Relaxed surfaces of CNi4 (Pmma)

Miller indices refer to the conventional cell with roughly a = 3.6 Å, b = 3.6 Å, c = 7.4 Å. A slab's termination, or an adsorbate's site, needn't be the most stable one. Unless it was free, the lattice is the bulk crystal's, which may come from another functional.

A (001) slab (4 C and 16 Ni atoms, net moment 3.6 μB), relaxed in RPBE:
20
Lattice="3.757 0 0 0 3.7823 0 0 0 27.3016" pbc="T T F"
C 0 2.837 7.12
Ni 0 0.946 7.357
Ni 1.879 2.837 7.353
Ni 1.879 0.946 9.131
Ni 0 2.837 9.057
Ni 0 0.946 10.705
Ni 1.879 2.837 10.731
C 0 0.946 12.523
Ni 1.879 0.946 12.54
Ni 0 2.837 12.802
Ni 0 0.946 14.499
C 0 2.837 14.779
Ni 1.879 2.837 14.761
Ni 1.879 0.946 16.571
Ni 0 2.837 16.597
Ni 0 0.946 18.244
Ni 1.879 2.837 18.17
Ni 1.879 0.946 19.949
Ni 0 2.837 19.945
C 0 0.946 20.182

A (001) slab with H added as an adsorbate (16 C, 1 H and 64 Ni atoms, net moment 14.4 μB), relaxed in RPBE with the first 40 atoms held:
81
Lattice="0 7.5646 0 -7.5141 -3.7823 0 0 0 27.3016" pbc="T T F"
C -3.757 -0.946 5.87
C -3.757 2.837 5.87
C 0 2.837 5.87
C 0 6.619 5.87
Ni -5.636 -0.946 6.103
Ni -1.879 -0.946 6.103
Ni -3.757 0.946 6.107
Ni 0 0.946 6.107
Ni -5.636 2.837 6.103
Ni -1.879 2.837 6.103
Ni -3.757 4.728 6.107
Ni 0 4.728 6.107
Ni -3.757 -0.946 7.807
Ni -3.757 2.837 7.807
Ni 0 2.837 7.807
Ni 0 6.619 7.807
Ni -5.636 -2.837 7.881
Ni -5.636 0.946 7.881
Ni -1.879 0.946 7.881
Ni -1.879 4.728 7.881
Ni -5.636 -0.946 9.481
Ni -1.879 -0.946 9.481
Ni -3.757 0.946 9.455
Ni 0 0.946 9.455
Ni -5.636 2.837 9.481
Ni -1.879 2.837 9.481
Ni -3.757 4.728 9.455
Ni 0 4.728 9.455
Ni -5.636 -2.837 11.29
Ni -5.636 0.946 11.29
C -3.757 0.946 11.273
Ni -1.879 0.946 11.29
C 0 0.946 11.273
C -3.757 4.728 11.273
Ni -1.879 4.728 11.29
C 0 4.728 11.273
Ni -3.757 -0.946 11.552
Ni -3.757 2.837 11.552
Ni 0 2.837 11.552
Ni 0 6.619 11.552
Ni -3.751 0.946 13.246
Ni 0 0.946 13.243
Ni -3.763 4.728 13.246
Ni 0 4.728 13.249
Ni -5.635 -0.927 13.524
C -3.757 -0.946 13.527
Ni -5.635 2.818 13.524
C -3.757 2.837 13.527
C 0 2.835 13.522
Ni -1.879 2.855 13.524
Ni -1.879 6.6 13.524
C 0 6.621 13.522
Ni -5.646 -2.837 15.309
Ni -3.757 -0.946 15.346
Ni -5.639 0.946 15.33
Ni -1.868 0.946 15.309
Ni -3.757 2.837 15.346
Ni 0 2.831 15.339
Ni -1.875 4.728 15.33
Ni 0 6.625 15.339
Ni -5.653 -0.964 16.926
Ni -1.861 -0.927 16.926
Ni -1.861 2.819 16.926
Ni -5.653 2.855 16.926
Ni -3.751 0.946 16.978
Ni 0 0.946 17.007
Ni -3.763 4.728 16.978
Ni 0 4.728 16.98
Ni -5.665 -2.837 18.695
Ni -3.757 -0.946 18.667
Ni -5.631 0.946 18.675
Ni -1.849 0.946 18.695
Ni -3.757 2.837 18.667
Ni 0 2.818 18.697
Ni -1.883 4.728 18.675
Ni 0 6.637 18.697
C -3.73 0.946 18.902
C -3.784 4.728 18.902
C 0 4.728 18.898
C 0 0.946 19.366
H 0 0.946 20.478

A (001) slab with H added as an adsorbate (16 C, 1 H and 64 Ni atoms, net moment 13.5 μB), relaxed in RPBE with the first 40 atoms held:
81
Lattice="0 7.5646 0 -7.5141 -3.7823 0 0 0 27.3016" pbc="T T F"
C -3.757 -0.946 5.87
C -3.757 2.837 5.87
C 0 2.837 5.87
C 0 6.619 5.87
Ni -5.636 -0.946 6.103
Ni -1.879 -0.946 6.103
Ni -3.757 0.946 6.107
Ni 0 0.946 6.107
Ni -5.636 2.837 6.103
Ni -1.879 2.837 6.103
Ni -3.757 4.728 6.107
Ni 0 4.728 6.107
Ni -3.757 -0.946 7.807
Ni -3.757 2.837 7.807
Ni 0 2.837 7.807
Ni 0 6.619 7.807
Ni -5.636 -2.837 7.881
Ni -5.636 0.946 7.881
Ni -1.879 0.946 7.881
Ni -1.879 4.728 7.881
Ni -5.636 -0.946 9.481
Ni -1.879 -0.946 9.481
Ni -3.757 0.946 9.455
Ni 0 0.946 9.455
Ni -5.636 2.837 9.481
Ni -1.879 2.837 9.481
Ni -3.757 4.728 9.455
Ni 0 4.728 9.455
Ni -5.636 -2.837 11.29
Ni -5.636 0.946 11.29
C -3.757 0.946 11.273
Ni -1.879 0.946 11.29
C 0 0.946 11.273
C -3.757 4.728 11.273
Ni -1.879 4.728 11.29
C 0 4.728 11.273
Ni -3.757 -0.946 11.552
Ni -3.757 2.837 11.552
Ni 0 2.837 11.552
Ni 0 6.619 11.552
Ni -3.758 0.946 13.245
Ni 0.001 0.946 13.245
Ni -3.758 4.727 13.245
Ni 0.001 4.727 13.245
Ni -5.636 -0.946 13.506
C -3.758 -0.946 13.521
Ni -1.879 -0.946 13.53
Ni -5.635 2.837 13.506
C -3.757 2.837 13.528
Ni -1.879 2.837 13.512
C 0 2.837 13.528
C 0.001 6.619 13.521
Ni -5.636 -2.837 15.321
Ni -7.509 -0.946 15.346
Ni -3.761 -0.946 15.338
Ni -5.636 0.946 15.321
Ni -1.879 0.955 15.318
Ni -7.51 2.837 15.338
Ni -3.762 2.837 15.346
Ni -1.879 4.718 15.318
Ni -5.624 -0.946 16.927
Ni -1.879 -0.946 16.9
Ni -5.647 2.837 16.927
Ni -1.879 2.837 16.928
Ni -3.758 0.946 16.995
Ni 0.001 0.946 16.995
Ni -3.758 4.728 16.995
Ni 0.001 4.728 16.995
Ni -5.636 -2.837 18.69
Ni -3.726 -0.946 18.734
Ni -5.636 0.946 18.69
Ni -1.879 0.908 18.738
Ni -3.736 2.837 18.689
Ni -0.022 2.837 18.689
Ni -1.879 4.765 18.738
Ni -0.031 6.619 18.734
H -1.879 -0.946 18.834
C -7.498 -2.819 18.928
C -7.498 0.928 18.928
C -3.773 0.963 18.928
C -3.773 4.711 18.928

A (001) slab with CO added as an adsorbate (17 C, 64 Ni and 1 O atoms, net moment 13.9 μB), relaxed in RPBE with the first 40 atoms held:
82
Lattice="0 7.5646 0 -7.5141 -3.7823 0 0 0 27.3016" pbc="T T F"
C -3.757 -0.946 5.87
C -3.757 2.837 5.87
C 0 2.837 5.87
C 0 6.619 5.87
Ni -5.636 -0.946 6.103
Ni -1.879 -0.946 6.103
Ni -3.757 0.946 6.107
Ni 0 0.946 6.107
Ni -5.636 2.837 6.103
Ni -1.879 2.837 6.103
Ni -3.757 4.728 6.107
Ni 0 4.728 6.107
Ni -3.757 -0.946 7.807
Ni -3.757 2.837 7.807
Ni 0 2.837 7.807
Ni 0 6.619 7.807
Ni -5.636 -2.837 7.881
Ni -5.636 0.946 7.881
Ni -1.879 0.946 7.881
Ni -1.879 4.728 7.881
Ni -5.636 -0.946 9.481
Ni -1.879 -0.946 9.481
Ni -3.757 0.946 9.455
Ni 0 0.946 9.455
Ni -5.636 2.837 9.481
Ni -1.879 2.837 9.481
Ni -3.757 4.728 9.455
Ni 0 4.728 9.455
Ni -5.636 -2.837 11.29
Ni -5.636 0.946 11.29
C -3.757 0.946 11.273
Ni -1.879 0.946 11.29
C 0 0.946 11.273
C -3.757 4.728 11.273
Ni -1.879 4.728 11.29
C 0 4.728 11.273
Ni -3.757 -0.946 11.552
Ni -3.757 2.837 11.552
Ni 0 2.837 11.552
Ni 0 6.619 11.552
Ni -3.757 0.946 13.246
Ni 0 0.94 13.245
Ni -3.757 4.728 13.246
Ni 0 4.733 13.245
Ni -5.636 -0.946 13.478
C -3.757 -0.946 13.527
C -3.757 2.837 13.527
Ni -1.878 2.837 13.478
C 0 2.837 13.51
C 0 6.619 13.537
Ni -1.881 -0.946 13.562
Ni -5.633 2.837 13.562
Ni -5.641 -2.815 15.325
Ni -3.789 -0.946 15.347
Ni -5.641 0.923 15.325
Ni -1.873 0.968 15.325
Ni -3.725 2.837 15.347
Ni 0 2.837 15.318
Ni -1.873 4.706 15.325
Ni 0 6.619 15.362
Ni -1.898 -0.946 16.888
Ni -5.616 2.837 16.888
Ni -5.683 -0.946 16.964
Ni -3.757 0.946 16.979
Ni 0 1.022 17.006
Ni -1.831 2.837 16.964
Ni -3.757 4.728 16.979
Ni 0 4.652 17.006
Ni 0 6.619 18.607
Ni -3.792 -0.946 18.675
Ni -1.886 0.877 18.677
Ni -5.628 1.014 18.677
Ni -3.722 2.837 18.675
Ni -5.628 4.659 18.677
Ni -1.886 4.796 18.677
C -3.757 0.946 18.919
C 0 0.922 18.895
C -3.757 4.728 18.919
C 0 4.752 18.895
Ni 0 2.837 19.206
C 0 2.837 21.004
O 0 2.837 22.155

A (001) slab with CO added as an adsorbate (17 C, 64 Ni and 1 O atoms, net moment 14.4 μB), relaxed in RPBE with the first 40 atoms held:
82
Lattice="0 7.5646 0 -7.5141 -3.7823 0 0 0 27.3016" pbc="T T F"
C -3.757 -0.946 5.87
C -3.757 2.837 5.87
C 0 2.837 5.87
C 0 6.619 5.87
Ni -5.636 -0.946 6.103
Ni -1.879 -0.946 6.103
Ni -3.757 0.946 6.107
Ni 0 0.946 6.107
Ni -5.636 2.837 6.103
Ni -1.879 2.837 6.103
Ni -3.757 4.728 6.107
Ni 0 4.728 6.107
Ni -3.757 -0.946 7.807
Ni -3.757 2.837 7.807
Ni 0 2.837 7.807
Ni 0 6.619 7.807
Ni -5.636 -2.837 7.881
Ni -5.636 0.946 7.881
Ni -1.879 0.946 7.881
Ni -1.879 4.728 7.881
Ni -5.636 -0.946 9.481
Ni -1.879 -0.946 9.481
Ni -3.757 0.946 9.455
Ni 0 0.946 9.455
Ni -5.636 2.837 9.481
Ni -1.879 2.837 9.481
Ni -3.757 4.728 9.455
Ni 0 4.728 9.455
Ni -5.636 -2.837 11.29
Ni -5.636 0.946 11.29
C -3.757 0.946 11.273
Ni -1.879 0.946 11.29
C 0 0.946 11.273
C -3.757 4.728 11.273
Ni -1.879 4.728 11.29
C 0 4.728 11.273
Ni -3.757 -0.946 11.552
Ni -3.757 2.837 11.552
Ni 0 2.837 11.552
Ni 0 6.619 11.552
Ni -3.739 0.946 13.244
Ni -0.001 0.946 13.24
Ni -3.776 4.728 13.244
Ni -0.001 4.728 13.249
Ni -5.635 -0.903 13.525
C -3.758 -0.945 13.53
Ni -5.635 2.795 13.526
C -3.758 2.837 13.53
C -0.001 2.834 13.518
Ni -1.881 2.88 13.527
Ni -1.881 6.577 13.527
C -0.001 6.622 13.519
Ni -5.647 -2.836 15.293
Ni -1.869 0.946 15.292
Ni -0.001 2.842 15.335
Ni -0.001 6.615 15.335
Ni -3.759 -0.945 15.352
Ni -5.629 0.946 15.351
Ni -3.759 2.838 15.352
Ni -1.887 4.729 15.351
Ni -5.665 -0.979 16.93
Ni -1.851 -0.911 16.93
Ni -1.851 2.804 16.93
Ni -5.665 2.871 16.93
Ni -3.733 0.946 16.98
Ni -0.001 0.946 16.975
Ni -3.783 4.728 16.98
Ni -0.001 4.729 16.984
Ni -5.65 -2.835 18.724
Ni -3.759 -0.945 18.661
Ni -5.621 0.945 18.664
Ni -1.867 0.947 18.724
Ni -3.758 2.837 18.661
Ni -0.001 2.845 18.724
Ni -1.896 4.728 18.664
Ni -0.001 6.612 18.723
C -3.73 0.946 18.9
C -3.788 4.728 18.9
C -0.001 4.728 18.894
C -0.001 0.946 19.488
C -0.003 0.939 20.839
O -0.003 0.933 22.009

A (001) slab (16 C and 64 Ni atoms, net moment 14.1 μB), relaxed in RPBE with the first 40 atoms held:
80
Lattice="0 7.5646 0 -7.5141 -3.7823 0 0 0 27.3016" pbc="T T F"
C -3.757 -0.946 5.87
C -3.757 2.837 5.87
C 0 2.837 5.87
C 0 6.619 5.87
Ni -5.636 -0.946 6.103
Ni -1.879 -0.946 6.103
Ni -3.757 0.946 6.107
Ni 0 0.946 6.107
Ni -5.636 2.837 6.103
Ni -1.879 2.837 6.103
Ni -3.757 4.728 6.107
Ni 0 4.728 6.107
Ni -3.757 -0.946 7.807
Ni -3.757 2.837 7.807
Ni 0 2.837 7.807
Ni 0 6.619 7.807
Ni -5.636 -2.837 7.881
Ni -5.636 0.946 7.881
Ni -1.879 0.946 7.881
Ni -1.879 4.728 7.881
Ni -5.636 -0.946 9.481
Ni -1.879 -0.946 9.481
Ni -3.757 0.946 9.455
Ni 0 0.946 9.455
Ni -5.636 2.837 9.481
Ni -1.879 2.837 9.481
Ni -3.757 4.728 9.455
Ni 0 4.728 9.455
Ni -5.636 -2.837 11.29
Ni -5.636 0.946 11.29
C -3.757 0.946 11.273
Ni -1.879 0.946 11.29
C 0 0.946 11.273
C -3.757 4.728 11.273
Ni -1.879 4.728 11.29
C 0 4.728 11.273
Ni -3.757 -0.946 11.552
Ni -3.757 2.837 11.552
Ni 0 2.837 11.552
Ni 0 6.619 11.552
Ni -3.756 0.946 13.246
Ni 0 0.946 13.245
Ni -3.758 4.728 13.246
Ni 0 4.728 13.246
Ni -5.636 -0.943 13.52
C -3.757 -0.946 13.525
Ni -5.636 2.835 13.52
C -3.757 2.837 13.525
Ni -1.878 2.839 13.52
C 0 2.836 13.525
Ni -1.879 6.617 13.52
C 0 6.619 13.525
Ni -5.636 -2.836 15.321
Ni -3.757 -0.945 15.343
Ni -5.635 0.946 15.32
Ni -1.878 0.946 15.321
Ni -3.757 2.837 15.343
Ni 0 2.837 15.343
Ni -1.879 4.728 15.32
Ni 0 6.62 15.343
Ni -5.636 -0.945 16.919
Ni -1.879 -0.945 16.919
Ni -5.635 2.837 16.919
Ni -1.878 2.837 16.919
Ni -3.757 0.946 16.994
Ni 0 0.946 16.994
Ni -3.757 4.728 16.994
Ni 0 4.728 16.994
Ni -5.636 -2.836 18.697
Ni -3.758 -0.945 18.694
Ni -5.635 0.946 18.697
Ni -1.878 0.946 18.697
Ni -3.757 2.837 18.694
Ni 0 2.837 18.694
Ni -1.879 4.728 18.697
Ni 0 6.619 18.693
C -3.757 0.946 18.932
C 0 0.946 18.932
C -3.757 4.728 18.932
C 0 4.728 18.932
